Relaxed crystal structures

ZrH (R-3m), relaxed in r2SCAN:
{"group": "R-3m", "cell": {"a": 3.34, "c": 16.538}, "sites": [["Zr", "6c", 0, 0, 0.2443], ["H", "6c", 0, 0, 0.3725]]}

ZrH (Fd-3m), relaxed in r2SCAN:
{"group": "Fd-3m", "origin": 2, "cell": {"a": 9.329}, "sites": [["Zr", "32e", 0.2488, 0.2488, 0.2488], ["H", "8a", 0.125, 0.125, 0.125], ["H", "8b", 0.375, 0.375, 0.375], ["H", "16d", 0.5, 0.5, 0.5]]}

ZrH (Fm-3m), no spin, relaxed in r2SCAN:
{"group": "Fm-3m", "cell": {"a": 9.429}, "sites": [["Zr", "4a", 0, 0, 0], ["Zr", "4b", 0.5, 0.5, 0.5], ["Zr", "24d", 0, 0.25, 0.25], ["H", "32f", 0.1249, 0.1249, 0.1249]]}

ZrH (P4/nmm), relaxed in PBEsol:
{"group": "P4/nmm", "origin": 1, "cell": {"a": 3.215, "c": 4.952}, "sites": [["Zr", "2c", 0, 0.5, 0.2716], ["H", "2a", 0, 0, 0]]}

ZrH (Pnma), relaxed in r2SCAN:
{"group": "Pnma", "cell": {"a": 5.476, "b": 3.075, "c": 6.198}, "sites": [["Zr", "4c", 0.2449, 0.25, 0.611], ["H", "4c", 0.6223, 0.25, 0.5738]]}

ZrH (P42/m), relaxed in r2SCAN:
{"group": "P4_2/m", "cell": {"a": 5.837, "c": 5.858}, "sites": [["Zr", "2e", 0, 0, 0.25], ["Zr", "2c", 0, 0.5, 0], ["Zr", "4j", 0.4904, 0.25, 0], ["H", "8k", 0.2069, 0.2941, 0.2166]]}

ZrH (Pm-3), no spin, relaxed in r2SCAN:
{"group": "Pm-3", "cell": {"a": 5.842}, "sites": [["Zr", "1a", 0, 0, 0], ["Zr", "1b", 0.5, 0.5, 0.5], ["Zr", "6f", 0.2522, 0, 0.5], ["H", "8i", 0.2115, 0.2115, 0.2115]]}

ZrH (P-43n), no spin, relaxed in r2SCAN:
{"group": "P-43n", "cell": {"a": 5.839}, "sites": [["Zr", "2a", 0, 0, 0], ["Zr", "6d", 0.25, 0, 0.5], ["H", "8e", 0.2093, 0.2093, 0.2093]]}

ZrH (Pm-3), relaxed in r2SCAN:
{"group": "Pm-3", "cell": {"a": 5.842}, "sites": [["Zr", "1a", 0, 0, 0], ["Zr", "1b", 0.5, 0.5, 0.5], ["Zr", "6f", 0.2522, 0, 0.5], ["H", "8i", 0.2115, 0.2115, 0.2115]]}

ZrH (R-3), relaxed in r2SCAN:
{"group": "R-3", "cell": {"a": 8.262, "c": 10.127}, "sites": [["Zr", "3a", 0, 0, 0], ["Zr", "3b", 0, 0, 0.5], ["Zr", "18f", -0.0023, 0.7488, 0.2536], ["H", "18f", 0.7219, 0.8604, 0.0748], ["H", "6c", 0, 0, 0.2908]]}

ZrH (Pm-3), relaxed in PBEsol:
{"group": "Pm-3", "cell": {"a": 5.776}, "sites": [["Zr", "1a", 0, 0, 0], ["Zr", "1b", 0.5, 0.5, 0.5], ["Zr", "6f", 0.2522, 0, 0.5], ["H", "8i", 0.2124, 0.2124, 0.2124]]}
